Relaxed structures: P-3m1 SiTe2(0001) on Pmc21 AlGaN2(010) [wurtzite (10-10)]

8 cells of SiTe2(0001) on 6 of AlGaN2(010), with [1-100] along [100]; the film is strained by +0.8% and −4.2% in the plane and +2.1% along its normal. The learned potential PET-MAD placed the film on the substrate, for up to three pairs of terminations. DFT then relaxed up to 6 Å on each side of the interface, with the rest of the substrate held and the rest of the film rigid, and the same atoms of each slab alone.

The interface (48 Al, 48 Ga, 96 N, 16 Si and 32 Te atoms), relaxed in r2SCAN+rVV10:
240
Lattice="6.2829 0 0 0 15.2632 0 0 0 46.08" pbc="T T F"
N 0 1.965 6.849
N 3.142 1.965 6.849
N 0 7.053 6.849
N 3.142 7.053 6.849
N 0 12.14 6.849
N 3.142 12.14 6.849
Ga 0 0.17 7.062
Ga 3.141 0.17 7.062
Ga 0 5.258 7.062
Ga 3.141 5.258 7.062
Ga 0 10.345 7.062
Ga 3.141 10.345 7.062
Al 1.572 2.531 7.611
Al 4.713 2.531 7.611
Al 1.572 7.619 7.611
Al 4.713 7.619 7.611
Al 1.572 12.707 7.611
Al 4.713 12.707 7.611
N 1.571 4.422 7.718
N 4.713 4.422 7.718
N 1.571 9.51 7.718
N 4.713 9.51 7.718
N 1.571 14.598 7.718
N 4.713 14.598 7.718
Al 1.571 0.012 9.537
Al 4.712 0.012 9.537
N 1.57 1.895 9.453
N 4.712 1.895 9.453
Al 1.571 5.1 9.537
Al 4.712 5.1 9.537
N 1.57 6.983 9.453
N 4.712 6.983 9.453
Al 1.571 10.187 9.537
Al 4.712 10.187 9.537
N 1.57 12.07 9.453
N 4.712 12.07 9.453
Ga -0.001 2.53 10.381
Ga 3.141 2.53 10.381
N 0 4.499 10.362
N 3.141 4.499 10.362
Ga -0.001 7.618 10.381
Ga 3.141 7.618 10.381
N 0 9.587 10.362
N 3.141 9.587 10.362
Ga -0.001 12.706 10.381
Ga 3.141 12.706 10.381
N 0 14.674 10.362
N 3.141 14.674 10.362
Ga 0 0.002 12.22
Ga 3.142 0.002 12.22
N 0 1.963 12.249
N 3.142 1.963 12.249
Ga 0 5.09 12.22
Ga 3.142 5.09 12.22
N 0 7.051 12.249
N 3.142 7.051 12.249
Ga 0 10.178 12.22
Ga 3.142 10.178 12.22
N 0 12.139 12.249
N 3.142 12.139 12.249
Al 1.571 2.544 13.121
Al 4.712 2.544 13.121
Al 1.571 7.632 13.121
Al 4.712 7.632 13.121
Al 1.571 12.72 13.121
Al 4.712 12.72 13.121
N 1.571 4.433 13.159
N 4.712 4.433 13.159
N 1.571 9.52 13.159
N 4.712 9.52 13.159
N 1.571 14.608 13.159
N 4.712 14.608 13.159
Al 1.571 0 14.924
Al 4.712 0 14.924
N 1.571 1.889 14.887
N 4.712 1.889 14.887
Al 1.571 5.088 14.924
Al 4.712 5.088 14.924
N 1.571 6.976 14.887
N 4.712 6.976 14.887
Al 1.571 10.176 14.924
Al 4.712 10.176 14.924
N 1.571 12.064 14.887
N 4.712 12.064 14.887
Ga 0 2.546 15.825
Ga 3.142 2.546 15.825
N 0 4.507 15.796
N 3.142 4.507 15.796
Ga 0 7.634 15.825
Ga 3.142 7.634 15.825
N 0 9.595 15.796
N 3.142 9.595 15.796
Ga 0 12.722 15.825
Ga 3.142 12.722 15.825
N 0 14.683 15.796
N 3.142 14.683 15.796
Ga 0 0.002 17.655
Ga 3.142 0.002 17.655
N 0 1.963 17.684
N 3.142 1.963 17.684
Ga 0 5.09 17.655
Ga 3.142 5.09 17.655
N 0 7.051 17.684
N 3.142 7.051 17.684
Ga 0 10.178 17.655
Ga 3.142 10.178 17.655
N 0 12.139 17.684
N 3.142 12.139 17.684
Al 1.571 2.544 18.557
Al 4.712 2.544 18.557
N 1.571 4.433 18.594
N 4.712 4.433 18.594
Al 1.571 7.632 18.557
Al 4.712 7.632 18.557
N 1.571 9.52 18.594
N 4.712 9.52 18.594
Al 1.571 12.72 18.557
Al 4.712 12.72 18.557
N 1.571 14.608 18.594
N 4.712 14.608 18.594
N 1.571 1.889 20.322
N 4.712 1.889 20.322
N 1.571 6.976 20.322
N 4.712 6.976 20.322
N 1.571 12.064 20.322
N 4.712 12.064 20.322
Al 1.571 0 20.359
Al 4.712 0 20.359
Al 1.571 5.088 20.359
Al 4.712 5.088 20.359
Al 1.571 10.176 20.359
Al 4.712 10.176 20.359
N 0 4.507 21.231
N 3.142 4.507 21.231
N 0 9.595 21.231
N 3.142 9.595 21.231
N 0 14.683 21.231
N 3.142 14.683 21.231
Ga 0 2.546 21.26
Ga 3.142 2.546 21.26
Ga 0 7.634 21.26
Ga 3.142 7.634 21.26
Ga 0 12.722 21.26
Ga 3.142 12.722 21.26
N 0 1.945 23.118
N 3.141 1.955 23.128
Ga 0.001 5.085 23.077
Ga 3.142 5.081 23.088
N 3.141 7.05 23.11
N 6.282 7.044 23.103
Ga 3.139 10.165 23.11
Ga 6.278 10.183 23.086
N 3.139 12.123 23.131
N 6.28 12.138 23.123
Ga 0 15.244 23.097
Ga 3.141 15.25 23.094
Al 1.56 2.541 23.967
Al 4.722 2.541 23.967
N 1.561 4.425 23.994
N 4.725 4.424 23.992
Al 1.562 7.636 23.955
Al 4.718 7.637 23.957
N 1.542 9.521 24.035
N 4.732 9.523 24.038
Al 1.569 12.723 23.986
Al 4.708 12.723 23.986
N 1.573 14.608 24.013
N 4.709 14.608 24.011
N 1.573 6.954 25.712
N 4.707 6.952 25.713
N 1.562 1.882 25.788
N 4.718 1.882 25.788
Al 1.596 5.07 25.783
Al 4.692 5.069 25.781
Al 1.587 10.134 25.84
Al 4.674 10.137 25.848
N 1.542 12.02 25.788
N 4.729 12.022 25.791
Al 1.58 15.238 25.834
Al 4.703 15.238 25.831
Ga 3.139 2.683 26.459
Ga 3.139 7.698 26.529
Ga 6.279 12.866 26.529
N 0.003 4.496 26.605
N 3.146 4.506 26.551
Ga 6.28 7.506 26.644
N 3.13 9.557 26.595
Ga 3.136 12.762 26.609
N 3.143 14.61 26.575
N 6.282 14.709 26.574
Ga -0.001 2.596 26.651
N 6.261 9.458 26.735
Te 0.025 5.773 28.693
Te 0.156 9.771 28.869
Te 3.205 7.431 29.201
Te 3.089 11.641 29.177
Te 3.124 0.206 29.383
Te 6.186 2.027 29.442
Te 0.031 13.434 29.355
Te 3.06 3.77 29.542
Si 4.147 9.536 30.534
Si 0.874 7.551 30.55
Si 4.106 13.398 30.899
Si 1.052 0.079 31.045
Si 0.963 11.714 31.042
Si 3.974 5.683 31.121
Si 4.036 1.919 31.198
Si 1.011 3.676 31.27
Te 1.933 9.486 32.055
Te 5.049 7.734 32.347
Te 5.046 11.352 32.43
Te 1.827 5.854 32.509
Te 2.041 13.415 32.629
Te 5.191 15.222 32.596
Te 5.094 3.858 32.724
Te 1.958 1.885 32.844
Te 2.862 0.009 36.121
Te 6.004 1.917 36.121
Te 2.862 3.825 36.121
Te 6.004 5.733 36.121
Te 2.862 7.641 36.121
Te 6.004 9.549 36.121
Te 2.862 11.457 36.121
Te 6.004 13.365 36.121
Si 0.741 0.02 37.77
Si 3.882 1.928 37.77
Si 0.741 3.836 37.77
Si 3.882 5.744 37.77
Si 0.741 7.652 37.77
Si 3.882 9.56 37.77
Si 0.741 11.468 37.77
Si 3.882 13.376 37.77
Te 4.903 0.012 39.405
Te 1.762 1.92 39.405
Te 4.903 3.828 39.405
Te 1.762 5.736 39.405
Te 4.903 7.644 39.405
Te 1.762 9.552 39.405
Te 4.903 11.459 39.405
Te 1.762 13.367 39.405

The strained slab of P-3m1 SiTe2(0001) alone (16 Si and 32 Te atoms), relaxed in r2SCAN+rVV10:
48
Lattice="6.2829 0 0 0 15.2632 0 0 0 23.04" pbc="T T F"
Te 6.2 1.878 6.449
Te 3.058 3.786 6.449
Te 6.2 5.694 6.449
Te 3.058 7.601 6.449
Te 6.2 9.509 6.449
Te 3.058 11.417 6.449
Te 6.2 13.325 6.449
Te 3.058 15.233 6.449
Si 4.054 1.878 8.067
Si 0.913 3.785 8.067
Si 4.054 5.693 8.067
Si 0.913 7.601 8.067
Si 4.054 9.509 8.067
Si 0.913 11.417 8.067
Si 4.054 13.325 8.067
Si 0.913 15.233 8.067
Te 1.915 1.877 9.687
Te 5.057 3.785 9.687
Te 1.915 5.693 9.687
Te 5.057 7.601 9.687
Te 1.915 9.509 9.687
Te 5.057 11.417 9.687
Te 1.915 13.325 9.687
Te 5.057 15.233 9.688
Te 6.061 1.883 13.208
Te 2.92 3.791 13.208
Te 6.061 5.699 13.208
Te 2.92 7.607 13.208
Te 6.061 9.514 13.208
Te 2.92 11.422 13.208
Te 6.061 13.33 13.208
Te 2.92 15.238 13.208
Si 3.94 1.894 14.857
Si 0.799 3.802 14.857
Si 3.94 5.71 14.857
Si 0.799 7.618 14.857
Si 3.94 9.526 14.857
Si 0.799 11.434 14.857
Si 3.94 13.341 14.857
Si 0.799 15.249 14.857
Te 1.82 1.886 16.491
Te 4.961 3.793 16.491
Te 1.82 5.701 16.491
Te 4.961 7.609 16.491
Te 1.82 9.517 16.491
Te 4.961 11.425 16.491
Te 1.82 13.333 16.491
Te 4.961 15.241 16.491
